Relaxed structures: Fm-3m MgSe(100) on P21/c Ba2Bi2O5(100)

6 cells of MgSe(100) on 2 of Ba2Bi2O5(100), with [011] along [010]; the film is strained by +5.0% and −2.2% in the plane and −0.7% along its normal. The learned potential PET-MAD placed the film on the substrate, for up to three pairs of terminations. DFT then relaxed up to 6 Å on each side of the interface, with the rest of the substrate held and the rest of the film rigid, and the same atoms of each slab alone.

The interface (24 Ba, 24 Bi, 42 Mg, 60 O and 42 Se atoms), relaxed in r2SCAN+rVV10:
192
Lattice="0 7.5427 0 -12.1399 0 0 0 0 53.76" pbc="T T F"
O -10.336 7.068 7.044
O -4.266 7.068 7.044
Bi -8.313 6.725 7.448
Bi -2.243 6.725 7.448
Bi -11.16 4.936 7.598
Bi -5.09 4.936 7.598
O -9.311 5.273 8.712
O -3.241 5.273 8.712
O -8.255 0.668 8.866
O -2.185 0.668 8.866
O -11.282 3.203 8.879
O -5.212 3.203 8.879
O -6.393 5.824 8.962
O -0.323 5.824 8.962
Ba -11.044 0.698 9.236
Ba -4.974 0.698 9.236
Ba -7.888 3.17 9.371
Ba -1.819 3.17 9.371
Ba -10.939 4.37 11.222
Ba -4.869 4.37 11.222
Ba -7.891 6.971 11.187
Ba -1.821 6.971 11.187
O -6.407 1.786 11.602
O -0.337 1.786 11.602
O -9.427 2.034 11.64
O -3.357 2.034 11.64
O -7.741 4.449 11.646
O -1.671 4.449 11.646
O -10.719 6.91 11.592
O -4.649 6.91 11.592
Bi -10.626 0.923 12.954
Bi -4.556 0.923 12.954
Bi -7.591 2.849 12.954
Bi -1.521 2.849 12.954
O -8.772 0 13.871
O -2.702 0 13.871
O -11.807 3.771 13.871
O -5.737 3.771 13.871
Bi -9.954 4.694 14.788
Bi -3.883 4.694 14.788
Bi -6.918 6.62 14.788
Bi -0.848 6.62 14.788
O -6.802 0.665 16.11
O -0.732 0.665 16.11
O -9.837 3.107 16.11
O -3.767 3.107 16.11
O -8.121 5.541 16.129
O -2.051 5.541 16.129
O -11.156 5.773 16.129
O -5.086 5.773 16.129
Ba -9.644 0.582 16.515
Ba -3.574 0.582 16.515
Ba -6.609 3.19 16.515
Ba -0.539 3.19 16.515
Ba -9.585 4.353 18.441
Ba -3.514 4.353 18.441
Ba -6.55 6.961 18.441
Ba -0.48 6.961 18.441
O -11.107 1.77 18.827
O -5.037 1.77 18.827
O -8.072 2.001 18.827
O -2.002 2.001 18.827
O -6.356 4.436 18.846
O -0.286 4.436 18.846
O -9.391 6.878 18.846
O -3.321 6.878 18.846
Bi -9.275 0.923 20.168
Bi -3.205 0.923 20.168
Bi -6.24 2.849 20.168
Bi -0.17 2.849 20.168
O -7.421 0 21.085
O -1.351 0 21.085
O -10.456 3.771 21.085
O -4.386 3.771 21.085
Bi -8.602 4.694 22.002
Bi -2.532 4.694 22.002
Bi -11.637 6.62 22.002
Bi -5.567 6.62 22.002
O -11.524 0.666 23.348
O -5.401 0.671 23.292
O -8.549 3.128 23.334
O -0.688 5.548 23.336
O -9.821 5.789 23.307
O -3.734 5.813 23.297
O -2.406 3.161 23.397
O -6.764 5.564 23.351
Ba -8.303 0.6 23.678
Ba -2.252 0.574 23.697
Ba -11.363 3.224 23.743
Ba -5.239 3.192 23.719
Ba -8.172 4.435 25.633
Ba -11.308 6.942 25.641
Ba -5.312 6.998 25.591
O -6.838 1.92 25.818
Ba -2.203 4.425 25.851
O -4.934 4.515 25.97
O -8.096 6.914 25.978
O -1.855 6.977 26.028
O -3.849 1.696 26.076
O -10.894 4.432 26.062
O -9.93 1.572 26.31
O -0.683 2.133 26.396
Bi -8.072 1.055 27.284
Bi -2.205 1.065 27.377
Bi -5.108 3.001 27.376
Bi -10.871 3.026 27.556
O -8.601 3.31 27.953
O -3.172 3.338 28.19
Mg -8.068 3.623 29.811
Se -5.845 5.281 30.045
Mg -3.267 3.418 30.136
Se -5.455 1.449 30.29
Se -9.866 5.444 30.314
Se -1.575 5.546 30.291
Se -9.625 1.506 30.47
Se -1.283 1.68 30.459
Mg -3.839 6.97 30.595
Mg -7.542 7.294 30.583
Mg -11.737 3.621 30.71
Mg -11.675 7.314 30.684
Mg -5.592 1.641 33.025
Se -3.574 3.502 32.998
Mg -9.608 1.601 33.132
Mg -1.554 1.609 33.119
Se -7.631 3.456 33.078
Mg -9.616 5.346 33.099
Mg -5.665 5.258 33.068
Mg -1.587 5.399 33.094
Se -3.606 7.239 33.146
Se -11.662 3.517 33.234
Se -11.668 7.249 33.237
Se -7.589 7.206 33.156
Se -9.647 1.59 35.839
Se -5.6 1.59 35.839
Se -1.553 1.59 35.839
Mg -11.67 3.476 35.839
Mg -7.623 3.476 35.839
Mg -3.577 3.476 35.839
Se -9.647 5.361 35.839
Se -5.6 5.361 35.839
Se -1.553 5.361 35.839
Mg -11.67 7.247 35.839
Mg -7.623 7.247 35.839
Mg -3.577 7.247 35.839
Mg -9.647 1.59 38.546
Mg -5.6 1.59 38.546
Mg -1.553 1.59 38.546
Se -11.67 3.476 38.546
Se -7.623 3.476 38.546
Se -3.577 3.476 38.546
Mg -9.647 5.361 38.546
Mg -5.6 5.361 38.546
Mg -1.553 5.361 38.546
Se -11.67 7.247 38.546
Se -7.623 7.247 38.546
Se -3.577 7.247 38.546
Se -9.647 1.59 41.252
Se -5.6 1.59 41.252
Se -1.553 1.59 41.252
Mg -11.67 3.476 41.252
Mg -7.623 3.476 41.252
Mg -3.577 3.476 41.252
Se -9.647 5.361 41.252
Se -5.6 5.361 41.252
Se -1.553 5.361 41.252
Mg -11.67 7.247 41.252
Mg -7.623 7.247 41.252
Mg -3.577 7.247 41.252
Se -11.671 3.472 43.917
Se -7.625 3.472 43.917
Se -3.578 3.472 43.917
Se -11.671 7.243 43.917
Se -7.625 7.243 43.917
Se -3.578 7.243 43.917
Mg -9.643 1.591 44.018
Mg -5.597 1.591 44.018
Mg -1.55 1.591 44.018
Mg -9.643 5.362 44.018
Mg -5.597 5.362 44.018
Mg -1.55 5.362 44.018
Mg -11.662 3.474 46.529
Mg -7.615 3.474 46.529
Mg -3.568 3.474 46.529
Mg -11.662 7.245 46.529
Mg -7.615 7.245 46.529
Mg -3.568 7.245 46.529
Se -9.639 1.584 46.733
Se -5.592 1.584 46.733
Se -1.545 1.584 46.733
Se -9.639 5.355 46.733
Se -5.592 5.355 46.733
Se -1.545 5.355 46.733

The strained slab of Fm-3m MgSe(100) alone (42 Mg and 42 Se atoms), relaxed in r2SCAN+rVV10:
84
Lattice="0 7.5427 0 -12.1399 0 0 0 0 30.24" pbc="T T F"
Se -9.644 1.597 6.912
Se -5.597 1.597 6.912
Se -1.551 1.597 6.912
Se -9.644 5.368 6.912
Se -5.597 5.368 6.912
Se -1.551 5.368 6.912
Mg -11.668 3.483 7.137
Mg -7.621 3.483 7.137
Mg -3.575 3.483 7.137
Mg -11.668 7.254 7.137
Mg -7.621 7.254 7.137
Mg -3.575 7.254 7.137
Mg -9.643 1.597 9.646
Mg -5.596 1.597 9.646
Mg -1.55 1.597 9.646
Mg -9.643 5.369 9.646
Mg -5.596 5.369 9.646
Mg -1.55 5.369 9.646
Se -11.667 3.483 9.737
Se -7.62 3.483 9.737
Se -3.574 3.483 9.737
Se -11.667 7.254 9.737
Se -7.62 7.254 9.737
Se -3.574 7.254 9.737
Se -9.642 1.599 12.414
Se -5.595 1.599 12.414
Se -1.548 1.599 12.414
Mg -11.665 3.484 12.414
Mg -7.618 3.484 12.414
Mg -3.572 3.484 12.414
Se -9.642 5.37 12.414
Se -5.595 5.37 12.414
Se -1.548 5.37 12.414
Mg -11.665 7.256 12.414
Mg -7.618 7.256 12.414
Mg -3.572 7.256 12.414
Mg -9.642 1.599 15.12
Mg -5.595 1.599 15.12
Mg -1.548 1.599 15.12
Se -11.665 3.484 15.12
Se -7.618 3.484 15.12
Se -3.572 3.484 15.12
Mg -9.642 5.37 15.12
Mg -5.595 5.37 15.12
Mg -1.548 5.37 15.12
Se -11.665 7.256 15.12
Se -7.618 7.256 15.12
Se -3.572 7.256 15.12
Se -9.642 1.599 17.827
Se -5.595 1.599 17.827
Se -1.548 1.599 17.827
Mg -11.665 3.484 17.827
Mg -7.618 3.484 17.827
Mg -3.572 3.484 17.827
Se -9.642 5.37 17.827
Se -5.595 5.37 17.827
Se -1.548 5.37 17.827
Mg -11.665 7.256 17.827
Mg -7.618 7.256 17.827
Mg -3.572 7.256 17.827
Se -11.666 3.481 20.492
Se -7.62 3.481 20.492
Se -3.573 3.481 20.492
Se -11.666 7.252 20.492
Se -7.62 7.252 20.492
Se -3.573 7.252 20.492
Mg -9.638 1.6 20.592
Mg -5.592 1.6 20.592
Mg -1.545 1.6 20.592
Mg -9.638 5.371 20.592
Mg -5.592 5.371 20.592
Mg -1.545 5.371 20.592
Mg -11.657 3.482 23.104
Mg -7.61 3.482 23.104
Mg -3.563 3.482 23.104
Mg -11.657 7.254 23.104
Mg -7.61 7.254 23.104
Mg -3.563 7.254 23.104
Se -9.634 1.593 23.308
Se -5.587 1.593 23.308
Se -1.54 1.593 23.308
Se -9.634 5.364 23.308
Se -5.587 5.364 23.308
Se -1.54 5.364 23.308
